Relaxed structures from a DFT study of a Si vacancy near the interface of pseudomorphic Si0.5Ge0.5 on Si(001)

They can include metastable forms and reference structures, such as a clean host or a free molecule. Learned potentials proposed many of the starting structures, and made any amorphous part.

A periodic cell (Ge120Si359), relaxed in HSE06:
479
Lattice="12.174 12.174 0 -12.174 12.174 0 0 0 33.1968" pbc="T T T"
Si -0.581 1.82 0.673
Ge -1.831 5.477 0.665
Ge 1.832 6.67 0.717
Si -6.713 7.975 0.689
Si 5.462 7.965 0.686
Ge -3.059 9.172 0.703
Ge 9.117 9.159 0.701
Ge 0.625 10.312 0.704
Si -7.905 11.575 0.733
Si 4.264 11.573 0.724
Ge -4.268 12.772 0.698
Ge 7.906 12.772 0.689
Si -0.587 13.993 0.68
Si -9.13 15.195 0.737
Si 3.039 15.198 0.73
Si -5.505 16.434 0.671
Si 6.668 16.447 0.669
Ge -1.83 17.642 0.668
Ge 1.832 18.844 0.708
Ge 0.629 22.484 0.699
Ge 6.067 6.104 2.046
Ge -1.175 3.633 2.094
Si 2.413 4.817 2.114
Ge -6.106 6.119 2.051
Ge -2.385 7.328 2.126
Si 1.225 8.495 2.126
Si -7.282 9.768 2.105
Si 4.888 9.762 2.09
Si -3.699 10.965 2.136
Si 8.478 10.96 2.12
Ge -12.145 12.196 2.107
Ge 0.018 12.195 2.118
Si -8.518 13.383 2.118
Si 3.646 13.383 2.106
Ge -4.927 14.628 2.119
Ge 7.245 14.633 2.102
Ge -1.179 15.802 2.109
Si 2.404 16.993 2.107
Ge -2.386 19.487 2.131
Si 1.234 20.667 2.12
Ge -3.048 3.05 3.511
Si 0.626 4.264 3.521
Ge 4.227 5.476 3.505
Ge -4.276 6.749 3.516
Si -0.538 7.88 3.525
Ge 3.055 9.148 3.508
Ge -9.122 9.155 3.517
Si -5.497 10.37 3.524
Si 6.677 10.361 3.498
Ge -1.861 11.555 3.523
Ge 10.319 11.554 3.499
Si -10.308 12.789 3.515
Si 1.859 12.793 3.514
Si -6.732 13.968 3.532
Si 5.435 13.971 3.506
Ge -3.048 15.215 3.536
Si 0.627 16.433 3.528
Ge 4.214 17.664 3.492
Ge -4.281 18.891 3.516
Si -0.525 20.042 3.513
Ge 1.228 2.432 4.936
Ge -3.672 4.893 4.942
Si 0.024 6.067 4.895
Si 3.644 7.307 4.907
Si -4.892 8.569 4.904
Si 7.275 8.551 4.872
Ge -1.185 9.696 4.921
Si -9.715 11.009 4.914
Si 2.458 11.005 4.895
Si -6.099 12.177 4.916
Si 6.076 12.175 4.875
Ge 4.846 15.806 4.922
Si 0.03 18.237 4.9
Si 3.638 19.485 4.912
Ge -1.168 21.866 4.886
Ge -2.451 13.385 5.011
Ge 9.721 13.388 4.972
Ge 1.226 14.603 4.953
Ge -7.313 15.799 4.958
Ge -3.681 17.049 4.976
Ge 1.843 6.663 6.326
Ge -6.704 7.908 6.298
Ge 5.476 7.907 6.291
Ge -3.057 9.081 6.342
Ge 0.647 10.425 6.341
Si -7.919 11.601 6.291
Si 4.262 11.603 6.251
Si -4.331 12.793 6.349
Si 7.842 12.791 6.298
Si 6.676 16.427 6.303
Ge 1.842 18.837 6.339
Ge -3.046 21.227 6.27
Ge 0.632 22.595 6.344
Si -0.599 1.816 6.354
Si 3.03 3.058 6.374
Ge -1.784 5.476 6.351
Si -0.592 13.99 6.392
Si 3.044 15.238 6.371
Si -5.491 16.403 6.375
Ge -1.778 17.651 6.357
Ge 8.554 10.947 7.639
Si 7.251 14.628 7.636
Si -1.185 3.609 7.711
Ge 1.211 8.535 7.75
Ge -7.326 9.781 7.711
Ge 4.847 9.797 7.68
Ge -3.619 10.987 7.74
Ge 3.674 13.384 7.73
Si -4.924 14.594 7.735
Si -1.181 15.802 7.738
Si -0.02 0.052 7.779
Si 2.451 4.845 7.76
Si -2.454 7.265 7.78
Si 0.027 12.217 7.801
Ge -8.541 13.391 7.76
Si 2.477 17.021 7.773
Ge -6.096 18.241 7.775
Ge 6.086 18.224 7.753
Si -2.461 19.456 7.761
Ge 1.185 20.706 7.762
Ge 9.104 15.16 9.028
Si -4.251 6.655 9.147
Ge 6.718 10.404 9.102
Si 10.324 11.557 9.097
Si 5.529 14.04 9.096
Ge -3.052 15.207 9.091
Si -4.257 18.909 9.147
Ge 0.606 4.223 9.163
Si 4.231 5.442 9.162
Ge -0.639 7.905 9.193
Ge -9.139 9.144 9.195
Ge 3.057 9.171 9.186
Ge -5.471 10.357 9.164
Si -1.778 11.558 9.151
Si -10.391 12.784 9.169
Si 1.851 12.81 9.168
Si -6.709 14.034 9.159
Ge 0.626 16.427 9.174
Si 4.277 17.59 9.176
Ge -0.683 20.109 9.21
Ge -3.662 4.799 10.524
Si -9.789 10.992 10.545
Si 2.567 11.063 10.543
Ge 6.543 12.385 10.504
Ge 9.3 13.215 10.493
Si -7.409 15.794 10.544
Si 4.885 15.763 10.546
Ge -3.69 17.068 10.526
Si 1.105 2.36 10.582
Si 0.031 6.068 10.571
Ge 3.666 7.274 10.589
Ge -4.829 8.48 10.572
Ge 7.317 8.575 10.576
Si -1.194 9.778 10.561
Ge -6.07 12.228 10.585
Ge -2.433 13.37 10.558
Si 1.282 14.603 10.582
Si 0.016 18.275 10.573
Ge 3.678 19.419 10.588
Si -1.316 21.988 10.563
Ge -0.849 1.714 11.938
Ge -1.81 5.466 11.946
Ge 0.688 10.418 11.928
Ge 4.498 11.703 11.916
Ge 0.554 22.549 11.938
Si 2.953 3 11.954
Si 1.822 6.636 11.968
Si -6.63 7.775 11.976
Si 5.501 7.911 11.97
Si -3.005 9.19 11.959
Si 9.015 9.506 12
Ge -7.957 11.558 11.957
Si -4.238 12.796 12.012
Ge -0.573 14.029 11.974
Si 3.082 15.218 11.962
Ge 6.781 16.075 12
Ge -5.553 16.393 11.955
Ge -1.857 17.782 11.958
Si 1.822 18.811 11.97
Ge 1.236 8.502 13.332
Ge -7.262 9.653 13.334
Ge 4.935 9.771 13.338
Si -8.546 13.404 13.348
Ge 1.206 20.664 13.333
Ge -1.261 3.612 13.412
Si 2.416 4.83 13.359
Ge 6.047 6.091 13.409
Ge -2.472 7.33 13.358
Si -3.601 10.981 13.352
Si 8.406 11.465 13.423
Si 0.003 12.185 13.381
Si 12.089 12.153 13.389
Si 3.716 13.437 13.352
Si 7.497 14.105 13.444
Si -4.852 14.602 13.373
Ge -1.238 15.903 13.403
Si 2.446 17.018 13.358
Ge 6.126 18.07 13.396
Ge -2.551 19.71 13.352
Si 0.616 4.248 14.747
Si -1.802 11.565 14.747
Ge -10.384 12.791 14.727
Ge 1.866 12.791 14.726
Si 4.202 5.449 14.785
Si -4.254 6.628 14.785
Ge -0.622 7.953 14.793
Ge 3.086 9.102 14.777
Ge -5.43 10.363 14.76
Ge 6.745 10.435 14.811
Si 10.312 11.598 14.802
Ge -6.707 14.002 14.766
Ge 5.524 13.97 14.819
Si 9.091 15.17 14.816
Si -3.083 15.257 14.771
Si 0.639 16.462 14.752
Si 4.236 17.596 14.787
Si -4.275 18.877 14.781
Ge -0.653 20.151 14.799
Ge 3.063 21.236 14.785
Ge -2.446 13.403 16.145
Ge 1.221 2.464 16.199
Si -3.666 4.834 16.17
Ge 0.007 6.059 16.177
Si 3.658 7.259 16.181
Ge -4.858 8.472 16.18
Ge 7.323 8.518 16.204
Si -1.231 9.789 16.181
Ge -9.745 10.948 16.183
Ge 2.444 10.954 16.206
Si -6.094 12.17 16.181
Ge 1.235 14.644 16.174
Si -7.309 15.848 16.17
Si 4.889 15.835 16.187
Si -3.658 17.064 16.152
Ge 0.003 18.258 16.181
Si 3.666 19.407 16.184
Si -1.255 21.974 16.199
Si 6.045 12.166 16.28
Ge 9.767 13.405 16.253
Si -4.286 12.776 17.549
Si -5.48 16.455 17.524
Si -0.583 1.843 17.636
Si -1.852 5.442 17.553
Si 1.847 6.697 17.567
Si -6.719 7.887 17.562
Si 5.45 7.903 17.565
Si -3.019 9.133 17.56
Si 0.577 10.354 17.569
Si -7.894 11.57 17.562
Si 4.256 11.56 17.632
Si 7.888 12.775 17.602
Si -0.611 14.007 17.562
Si -9.09 15.233 17.571
Si 3.086 15.224 17.57
Si 6.695 16.444 17.557
Si -1.853 17.636 17.554
Si 1.85 18.87 17.571
Si -3.019 21.317 17.595
Si 0.573 22.535 17.569
Si 2.449 4.874 18.931
Si -2.427 7.292 18.907
Si 1.209 8.522 18.916
Si -7.31 9.73 18.912
Si 4.857 9.717 18.948
Si -3.661 10.954 18.911
Si -0.009 12.183 18.925
Si -8.507 13.395 18.922
Si -4.874 14.621 18.894
Si 7.296 14.619 18.934
Si -1.227 15.824 18.921
Si 2.447 17.042 18.928
Si -6.084 18.261 18.917
Si 6.087 18.258 18.931
Si -2.423 19.47 18.924
Si 1.213 20.701 18.913
Si -1.221 3.664 18.958
Si 8.516 10.956 18.952
Si -12.163 12.174 18.956
Si 3.648 13.402 18.952
Si 0.618 4.272 20.293
Si 4.27 5.48 20.29
Si -4.255 6.7 20.278
Si -0.608 7.9 20.279
Si -9.136 9.138 20.277
Si 3.026 9.126 20.294
Si -5.482 10.34 20.274
Si 6.69 10.334 20.3
Si -1.838 11.568 20.277
Si 10.347 11.568 20.302
Si -10.33 12.785 20.293
Si 1.814 12.789 20.292
Si -6.686 14.008 20.277
Si 5.477 14.009 20.302
Si -3.054 15.215 20.274
Si 9.122 15.22 20.299
Si 0.608 16.433 20.275
Si 4.264 17.652 20.294
Si -4.259 18.871 20.278
Si -0.6 20.077 20.284
Si 1.221 2.438 21.645
Si -3.654 4.877 21.648
Si 3.649 7.303 21.649
Si -4.868 8.521 21.64
Si -1.223 9.736 21.63
Si -9.732 10.958 21.649
Si 2.427 10.959 21.646
Si -6.084 12.173 21.631
Si 6.084 12.172 21.648
Si -2.445 13.392 21.639
Si 1.207 14.613 21.647
Si -7.3 15.827 21.646
Si -3.653 17.043 21.637
Si 0.006 18.255 21.644
Si 3.65 19.485 21.639
Si -1.215 21.906 21.644
Si 0.006 6.09 21.654
Si 7.306 8.513 21.653
Si 9.735 13.394 21.656
Si 4.868 15.831 21.659
Si -0.607 1.829 23.005
Si 3.046 3.046 23.003
Si -1.825 5.48 23.006
Si 1.828 6.697 23.013
Si -6.695 7.914 22.999
Si 5.477 7.911 23.007
Si -3.043 9.13 22.999
Si 0.599 10.348 22.999
Si -7.906 11.567 23.001
Si 4.255 11.567 23.004
Si -4.264 12.779 23
Si 7.909 12.779 23.009
Si -0.619 14.003 23.002
Si 3.036 15.22 23.006
Si -5.475 16.436 23.004
Si 6.697 16.44 23.011
Si -1.826 17.65 22.998
Si 1.829 18.871 23.003
Si -3.04 21.299 23.007
Si 0.61 22.522 23.002
Si -0.002 0.001 24.362
Si -1.217 3.654 24.365
Si 2.436 4.868 24.366
Si -6.089 6.092 24.365
Si 6.086 6.085 24.365
Si -2.434 7.306 24.363
Si 1.214 8.526 24.363
Si -7.3 9.74 24.358
Si 4.868 9.74 24.361
Si -3.653 10.955 24.36
Si 8.522 10.953 24.365
Si -0.008 12.175 24.359
Si -8.52 13.392 24.359
Si 3.648 13.393 24.361
Si -4.869 14.607 24.36
Si 7.304 14.609 24.365
Si -1.222 15.828 24.363
Si 2.433 17.046 24.364
Si -2.433 19.473 24.363
Si 1.216 20.696 24.361
Si -3.042 3.041 25.724
Si 0.608 4.264 25.724
Si 4.261 5.476 25.724
Si -4.259 6.696 25.723
Si -0.611 7.916 25.724
Si -9.129 9.132 25.715
Si 3.041 9.134 25.719
Si -5.477 10.345 25.719
Si 6.693 10.345 25.721
Si -1.83 11.566 25.722
Si 10.347 11.565 25.723
Si -10.348 12.786 25.717
Si 1.821 12.786 25.717
Si -6.695 14 25.718
Si 5.476 14.001 25.719
Si -3.045 15.215 25.722
Si 0.605 16.44 25.721
Si 4.26 17.652 25.722
Si -4.26 18.866 25.723
Si -0.609 20.088 25.723
Si 1.218 2.438 27.079
Si -3.652 4.867 27.082
Si -0.001 6.091 27.084
Si 3.648 7.305 27.075
Si -4.869 8.521 27.08
Si 7.302 8.519 27.079
Si -1.221 9.742 27.083
Si -9.738 10.959 27.072
Si 2.433 10.962 27.074
Si -6.088 12.173 27.075
Si 6.085 12.174 27.076
Si -2.436 13.391 27.083
Si 9.74 13.39 27.085
Si 1.216 14.614 27.077
Si -7.302 15.823 27.08
Si 4.871 15.825 27.08
Si -3.654 17.039 27.083
Si -0.002 18.264 27.084
Si 3.649 19.479 27.075
Si -1.22 21.914 27.083
Si -0.604 1.827 28.44
Si 3.045 3.045 28.438
Si -1.827 5.478 28.442
Si 1.826 6.701 28.441
Si -6.699 7.907 28.432
Si 5.474 7.906 28.433
Si -3.048 9.134 28.443
Si 9.124 9.132 28.441
Si 0.611 10.355 28.434
Si -7.914 11.565 28.432
Si 4.258 11.567 28.434
Si -4.267 12.782 28.438
Si 7.908 12.782 28.438
Si -0.606 14.003 28.438
Si 3.044 15.221 28.437
Si -5.479 16.428 28.443
Si 6.697 16.43 28.442
Si -1.829 17.65 28.441
Si 1.826 18.875 28.44
Si 0.612 22.527 28.433
Si -1.214 3.651 29.801
Si 2.44 4.874 29.797
Si 6.078 6.08 29.796
Si -2.444 7.304 29.798
Si 1.217 8.533 29.795
Si -7.305 9.735 29.784
Si 4.867 9.735 29.784
Si -3.656 10.963 29.802
Si 8.517 10.961 29.801
Si -12.161 12.177 29.798
Si 0.011 12.18 29.797
Si -8.523 13.39 29.794
Si 3.649 13.393 29.795
Si -4.876 14.6 29.806
Si 7.298 14.602 29.805
Si -1.216 15.824 29.8
Si 2.439 17.049 29.797
Si 6.08 18.256 29.794
Si -2.447 19.476 29.796
Si 1.219 20.707 29.795
Si -0.614 7.921 31.143
Si 6.682 10.348 31.149
Si -1.818 11.577 31.147
Si 10.356 11.573 31.146
Si -0.615 20.093 31.14
Si 0.621 4.254 31.154
Si 4.259 5.478 31.17
Si -4.277 6.698 31.156
Si -9.123 9.135 31.153
Si 3.048 9.134 31.154
Si -5.491 10.35 31.15
Si -10.335 12.779 31.169
Si 1.835 12.781 31.169
Si -6.71 13.999 31.166
Si 5.464 14.003 31.165
Si -3.044 15.209 31.156
Si 9.131 15.212 31.155
Si 0.619 16.428 31.153
Si 4.261 17.655 31.166
Si -4.277 18.867 31.156
Si 1.24 2.435 32.529
Si -3.691 4.857 32.5
Si 0.007 6.093 32.48
Si 3.667 7.319 32.517
Si -4.897 8.527 32.511
Si 7.277 8.521 32.508
Si -1.219 9.751 32.493
Si -9.696 10.958 32.527
Si 2.471 10.958 32.525
Si -6.119 12.164 32.515
Si 6.053 12.164 32.51
Si -2.408 13.396 32.519
Si 9.768 13.396 32.515
Si 1.233 14.609 32.531
Si -7.331 15.817 32.536
Si 4.842 15.823 32.534
Si -3.691 17.025 32.502
Si 0.003 18.265 32.479
Si 3.671 19.495 32.516
Si -1.218 21.92 32.492

A periodic cell (Ge120Si359, charge -1, net moment 1 μB), relaxed in HSE06:
479
Lattice="12.174 12.174 0 -12.174 12.174 0 0 0 33.1968" pbc="T T T"
Si -0.582 1.819 0.676
Ge -1.831 5.474 0.669
Ge 1.832 6.67 0.717
Si -6.711 7.97 0.691
Si 5.462 7.967 0.689
Ge -3.059 9.167 0.706
Ge 9.116 9.162 0.706
Ge 0.625 10.312 0.704
Si -7.904 11.574 0.733
Si 4.265 11.574 0.727
Ge -4.268 12.772 0.699
Ge 7.906 12.772 0.694
Si -0.588 13.994 0.681
Si -9.13 15.195 0.736
Si 3.04 15.198 0.734
Si -5.504 16.439 0.674
Si 6.668 16.444 0.674
Ge -1.832 17.646 0.67
Ge 1.832 18.844 0.716
Ge 0.629 22.484 0.703
Ge -1.177 3.63 2.1
Si 2.413 4.817 2.113
Ge -6.106 6.115 2.057
Ge 6.07 6.11 2.053
Ge -2.388 7.322 2.132
Si 1.225 8.495 2.126
Si -7.28 9.765 2.103
Si 4.89 9.764 2.095
Si -3.699 10.963 2.136
Si 8.478 10.962 2.127
Ge -12.147 12.196 2.113
Ge 0.018 12.195 2.117
Si -8.518 13.383 2.117
Si 3.647 13.383 2.111
Ge -4.927 14.63 2.118
Ge 7.245 14.631 2.11
Ge -1.181 15.804 2.107
Si 2.408 16.991 2.114
Ge -2.386 19.491 2.137
Si 1.231 20.669 2.127
Si 0.628 4.262 3.521
Ge 4.227 5.477 3.505
Ge -4.277 6.737 3.529
Si -0.537 7.879 3.524
Ge 3.053 9.149 3.508
Ge -9.117 9.151 3.516
Si -5.495 10.366 3.523
Si 6.677 10.365 3.508
Ge -1.861 11.554 3.523
Ge 10.318 11.556 3.509
Si -10.306 12.789 3.516
Si 1.858 12.793 3.515
Si -6.731 13.969 3.531
Si 5.436 13.967 3.516
Ge -3.05 15.219 3.535
Ge 9.126 15.219 3.521
Si 0.623 16.435 3.528
Ge 4.22 17.655 3.504
Ge -4.279 18.902 3.528
Si -0.53 20.05 3.524
Ge 1.229 2.432 4.938
Si 0.024 6.066 4.893
Si 3.645 7.308 4.906
Si -4.893 8.565 4.906
Si 7.279 8.563 4.89
Ge -1.186 9.694 4.921
Si -9.708 11.006 4.91
Si 2.457 11.006 4.897
Si -6.097 12.175 4.912
Si 6.076 12.174 4.891
Ge 1.221 14.606 4.949
Ge 4.853 15.797 4.941
Si 0.029 18.24 4.902
Si 3.639 19.482 4.915
Ge -1.176 21.872 4.905
Ge -3.677 4.88 4.962
Ge -2.453 13.386 5.007
Ge 9.721 13.386 4.989
Ge -7.311 15.8 4.957
Ge -3.679 17.053 4.979
Ge 1.842 6.662 6.321
Ge -6.703 7.899 6.303
Ge 5.47 7.915 6.295
Ge -3.058 9.077 6.343
Ge 0.644 10.423 6.341
Si -7.913 11.599 6.287
Si 4.255 11.601 6.26
Si -4.331 12.794 6.346
Si 7.842 12.791 6.319
Si 6.683 16.395 6.34
Ge 1.842 18.837 6.342
Ge -3.056 21.262 6.308
Ge 0.643 22.6 6.341
Si -0.591 1.817 6.362
Si 3.034 3.059 6.373
Ge -1.778 5.469 6.354
Si -0.597 13.993 6.388
Si 3.034 15.232 6.372
Si -5.49 16.407 6.375
Ge -1.779 17.66 6.362
Si -1.186 3.608 7.721
Ge 1.205 8.529 7.748
Ge -7.328 9.777 7.71
Ge 4.853 9.801 7.694
Ge -3.625 10.985 7.737
Ge 8.547 10.979 7.702
Ge 3.664 13.386 7.735
Si -4.918 14.597 7.732
Si 7.256 14.599 7.695
Si -1.181 15.806 7.736
Si -0.006 0.05 7.781
Si 2.457 4.849 7.758
Si -2.458 7.257 7.779
Si 0.014 12.218 7.796
Ge -8.528 13.39 7.755
Si 2.476 17.018 7.772
Ge -6.092 18.249 7.774
Ge 6.085 18.213 7.759
Si -2.461 19.468 7.766
Ge 1.185 20.709 7.761
Si -4.251 6.642 9.15
Ge 6.679 10.458 9.147
Si -1.789 11.556 9.149
Si 10.35 11.61 9.125
Si 5.509 13.984 9.129
Ge 9.142 15.11 9.066
Ge -3.05 15.213 9.091
Si -4.258 18.922 9.15
Ge 0.619 4.225 9.161
Si 4.239 5.448 9.161
Ge -0.646 7.899 9.192
Ge -9.14 9.143 9.196
Ge 3.044 9.171 9.182
Ge -5.474 10.351 9.164
Si -10.372 12.791 9.166
Si 1.833 12.804 9.164
Si -6.698 14.037 9.156
Ge 0.625 16.427 9.175
Si 4.274 17.58 9.181
Ge -0.682 20.119 9.213
Ge -3.652 4.779 10.516
Si -9.784 10.994 10.543
Si 2.483 11.037 10.546
Si 4.878 15.744 10.539
Si -7.371 15.807 10.542
Ge -3.676 17.08 10.523
Si 1.186 2.384 10.585
Si 0.032 6.065 10.57
Ge 3.666 7.278 10.588
Ge -4.844 8.468 10.569
Ge 7.307 8.594 10.568
Si -1.234 9.765 10.559
Ge -6.068 12.227 10.583
Ge 6.458 12.38 10.645
Ge 9.385 13.224 10.621
Ge -2.436 13.371 10.556
Si 1.278 14.6 10.58
Si 0.02 18.28 10.57
Ge 3.674 19.413 10.586
Si -1.31 22.007 10.555
Ge -0.736 1.745 11.913
Ge -1.809 5.457 11.947
Ge 0.63 10.401 11.927
Ge 4.382 11.671 11.891
Ge 0.558 22.557 11.94
Si 3.008 3.018 11.953
Si 1.822 6.637 11.967
Si -6.638 7.764 11.975
Si 5.499 7.919 11.97
Si -3.031 9.179 11.959
Si 9.013 9.526 11.984
Ge -7.953 11.558 11.956
Si -4.238 12.796 12.012
Ge -0.577 14.029 11.973
Si 3.077 15.211 11.963
Ge 6.783 16.056 11.985
Ge -5.528 16.404 11.955
Ge -1.849 17.793 11.957
Si 1.822 18.81 11.971
Ge 1.226 8.5 13.333
Ge -7.263 9.649 13.33
Ge 4.908 9.779 13.331
Si -8.532 13.408 13.348
Si 3.688 13.417 13.347
Ge -2.552 19.727 13.34
Ge 1.208 20.668 13.329
Ge -1.234 3.605 13.405
Si 2.427 4.835 13.359
Ge 6.051 6.099 13.406
Ge -2.476 7.322 13.355
Si -3.608 10.978 13.352
Si 8.405 11.501 13.383
Si -0.012 12.182 13.382
Si 12.116 12.174 13.385
Si 7.502 14.071 13.403
Si -4.845 14.605 13.373
Ge -1.238 15.908 13.399
Si 2.444 17.014 13.356
Ge 6.126 18.053 13.384
Si 0.624 4.256 14.748
Si -1.812 11.564 14.749
Ge -10.366 12.789 14.732
Ge 1.848 12.794 14.73
Si 4.208 5.454 14.786
Si -4.258 6.619 14.778
Ge -0.629 7.948 14.793
Ge 3.08 9.095 14.778
Ge -5.435 10.36 14.76
Ge 6.744 10.452 14.777
Si 10.315 11.611 14.773
Ge -6.698 14.003 14.768
Ge 5.523 13.957 14.788
Si 9.093 15.156 14.783
Si -3.079 15.26 14.771
Si 0.637 16.463 14.752
Si 4.236 17.591 14.781
Si -4.271 18.886 14.775
Ge -0.654 20.157 14.793
Ge 3.064 21.235 14.784
Si -3.661 4.818 16.149
Ge -2.449 13.405 16.146
Si -3.658 17.071 16.147
Ge 1.227 2.465 16.195
Ge 0.01 6.06 16.18
Si 3.655 7.259 16.184
Ge -4.858 8.465 16.174
Ge 7.317 8.535 16.183
Si -1.233 9.786 16.18
Ge -9.735 10.947 16.186
Ge 2.438 10.953 16.202
Si -6.092 12.169 16.182
Ge 9.768 13.406 16.238
Ge 1.224 14.645 16.177
Si -7.306 15.85 16.169
Si 4.889 15.82 16.168
Ge 0.001 18.263 16.175
Si 3.668 19.403 16.178
Si -1.254 21.989 16.18
Si 6.043 12.166 16.264
Si -1.854 5.436 17.544
Si 6.696 16.435 17.54
Si -5.478 16.459 17.521
Si -0.583 1.842 17.626
Si 1.847 6.697 17.573
Si -6.719 7.884 17.559
Si 5.453 7.91 17.556
Si -3.022 9.129 17.558
Si 0.575 10.353 17.568
Si -7.889 11.568 17.566
Si 4.256 11.561 17.622
Si -4.286 12.776 17.551
Si 7.887 12.775 17.587
Si -0.616 14.009 17.566
Si -9.088 15.234 17.57
Si 3.087 15.222 17.56
Si -1.853 17.639 17.551
Si 1.85 18.87 17.566
Si -3.02 21.325 17.578
Si 0.573 22.538 17.56
Si 2.449 4.873 18.932
Si 6.09 6.093 18.912
Si -2.428 7.286 18.901
Si 1.208 8.523 18.917
Si -7.306 9.727 18.912
Si 4.857 9.72 18.942
Si -3.661 10.952 18.91
Si 8.515 10.959 18.942
Si -12.163 12.176 18.949
Si -0.011 12.183 18.924
Si -8.506 13.395 18.922
Si 3.647 13.401 18.945
Si -4.875 14.623 18.893
Si 7.296 14.616 18.924
Si -1.231 15.828 18.921
Si 2.448 17.04 18.921
Si 6.089 18.249 18.92
Si -2.425 19.478 18.913
Si 1.212 20.703 18.905
Si -1.221 3.662 18.952
Si 0.617 4.27 20.291
Si 4.272 5.483 20.287
Si -4.257 6.696 20.271
Si -0.61 7.898 20.276
Si -9.137 9.138 20.273
Si 3.027 9.128 20.292
Si -5.48 10.338 20.274
Si 6.691 10.336 20.293
Si -1.838 11.567 20.277
Si 10.346 11.569 20.294
Si -10.331 12.785 20.289
Si 1.814 12.789 20.288
Si -6.685 14.01 20.277
Si 5.478 14.008 20.294
Si -3.055 15.217 20.274
Si 9.121 15.218 20.292
Si 0.609 16.434 20.27
Si 4.265 17.65 20.287
Si -4.257 18.875 20.272
Si -0.601 20.079 20.277
Si 1.22 2.437 21.643
Si -3.654 4.875 21.644
Si 3.65 7.304 21.647
Si -4.867 8.517 21.637
Si 7.306 8.515 21.648
Si -1.223 9.734 21.628
Si -9.732 10.958 21.645
Si 2.427 10.961 21.644
Si -6.084 12.173 21.63
Si 6.084 12.172 21.643
Si -2.445 13.392 21.637
Si 1.207 14.613 21.643
Si -7.299 15.829 21.644
Si -3.654 17.047 21.634
Si 0.006 18.257 21.638
Si 3.651 19.483 21.633
Si -1.215 21.908 21.638
Si 0.006 6.089 21.652
Si 9.734 13.393 21.651
Si 4.868 15.829 21.654
Si -0.608 1.829 23.002
Si 3.046 3.047 23.001
Si -1.826 5.478 23.003
Si 1.828 6.697 23.01
Si -6.696 7.913 22.995
Si 5.477 7.912 23.004
Si -3.043 9.128 22.998
Si 0.599 10.347 22.996
Si -7.906 11.567 22.998
Si 4.256 11.568 23.001
Si -4.265 12.779 22.999
Si 7.909 12.779 23.006
Si -0.619 14.003 22.999
Si 3.036 15.22 23.002
Si -5.475 16.438 23.002
Si 6.696 16.439 23.007
Si -1.826 17.651 22.994
Si 1.829 18.871 22.998
Si -3.04 21.3 23.003
Si 0.609 22.522 22.998
Si -0.002 0 24.359
Si -1.217 3.653 24.363
Si 2.435 4.869 24.364
Si -6.089 6.091 24.362
Si 6.086 6.087 24.363
Si -2.434 7.304 24.361
Si 1.214 8.526 24.361
Si -7.301 9.739 24.356
Si 4.868 9.741 24.359
Si -3.653 10.954 24.358
Si 8.522 10.953 24.362
Si -0.008 12.175 24.357
Si -8.52 13.393 24.357
Si 3.648 13.394 24.359
Si -4.869 14.608 24.358
Si 7.304 14.609 24.362
Si -1.222 15.828 24.36
Si 2.433 17.046 24.361
Si -2.432 19.474 24.36
Si 1.217 20.696 24.358
Si -3.043 3.041 25.722
Si 0.608 4.264 25.723
Si 4.261 5.476 25.722
Si -4.26 6.695 25.721
Si -0.61 7.916 25.723
Si -9.129 9.132 25.713
Si 3.042 9.134 25.717
Si -5.478 10.345 25.718
Si 6.694 10.346 25.719
Si -1.83 11.566 25.721
Si 10.346 11.565 25.721
Si -10.348 12.786 25.715
Si 1.821 12.786 25.715
Si -6.695 14 25.716
Si 5.476 14.001 25.717
Si -3.045 15.216 25.721
Si 0.605 16.44 25.719
Si 4.26 17.652 25.72
Si -4.259 18.867 25.721
Si -0.609 20.088 25.721
Si 1.218 2.438 27.078
Si -3.653 4.866 27.081
Si -0.001 6.09 27.083
Si 3.648 7.305 27.074
Si -4.87 8.52 27.079
Si 7.303 8.52 27.078
Si -1.221 9.742 27.082
Si -9.738 10.959 27.071
Si 2.434 10.962 27.073
Si -6.088 12.173 27.074
Si 6.085 12.174 27.075
Si -2.436 13.391 27.082
Si 9.739 13.39 27.084
Si 1.216 14.614 27.076
Si -7.303 15.823 27.08
Si 4.871 15.825 27.079
Si -3.654 17.039 27.082
Si -0.002 18.264 27.083
Si 3.648 19.479 27.074
Si -1.22 21.914 27.082
Si -0.605 1.826 28.44
Si 3.045 3.045 28.438
Si -1.828 5.477 28.441
Si 1.826 6.701 28.441
Si -6.699 7.907 28.432
Si 5.474 7.907 28.432
Si -3.048 9.133 28.442
Si 9.125 9.132 28.441
Si 0.611 10.355 28.434
Si -7.914 11.566 28.432
Si 4.258 11.568 28.434
Si -4.267 12.782 28.437
Si 7.908 12.782 28.438
Si -0.606 14.002 28.438
Si 3.044 15.221 28.437
Si -5.479 16.429 28.443
Si 6.696 16.429 28.442
Si -1.828 17.651 28.441
Si 1.826 18.875 28.44
Si 0.612 22.527 28.433
Si -1.214 3.65 29.801
Si 2.44 4.874 29.797
Si 6.078 6.081 29.796
Si -2.445 7.303 29.798
Si 1.218 8.533 29.795
Si -7.306 9.735 29.784
Si 4.867 9.735 29.784
Si -3.656 10.962 29.801
Si 8.518 10.961 29.801
Si -12.161 12.177 29.799
Si 0.011 12.18 29.798
Si -8.523 13.39 29.795
Si 3.649 13.393 29.796
Si -4.876 14.601 29.805
Si 7.298 14.602 29.805
Si -1.215 15.825 29.801
Si 2.439 17.049 29.798
Si 6.079 18.256 29.795
Si -2.446 19.476 29.797
Si 1.219 20.707 29.796
Si -0.614 7.92 31.143
Si -1.819 11.576 31.147
Si 10.356 11.573 31.147
Si -0.614 20.093 31.143
Si 0.621 4.254 31.155
Si 4.259 5.479 31.17
Si -4.276 6.696 31.157
Si -9.123 9.135 31.155
Si 3.049 9.135 31.154
Si -5.491 10.349 31.151
Si 6.683 10.348 31.15
Si -10.335 12.779 31.17
Si 1.836 12.781 31.17
Si -6.71 14 31.166
Si 5.464 14.003 31.166
Si -3.044 15.21 31.156
Si 9.13 15.211 31.157
Si 0.619 16.428 31.155
Si 4.26 17.654 31.169
Si -4.277 18.869 31.157
Si 1.239 2.434 32.53
Si -3.691 4.855 32.502
Si 0.006 6.091 32.481
Si 3.668 7.32 32.518
Si -4.897 8.524 32.511
Si 7.277 8.523 32.51
Si -1.22 9.749 32.495
Si -9.697 10.958 32.529
Si 2.473 10.959 32.526
Si -6.118 12.163 32.515
Si 6.054 12.164 32.512
Si -2.408 13.396 32.519
Si 9.768 13.395 32.517
Si 1.234 14.609 32.532
Si -7.33 15.82 32.537
Si 4.843 15.822 32.537
Si -3.691 17.028 32.502
Si 0.004 18.265 32.483
Si 3.67 19.494 32.52
Si -1.218 21.92 32.495
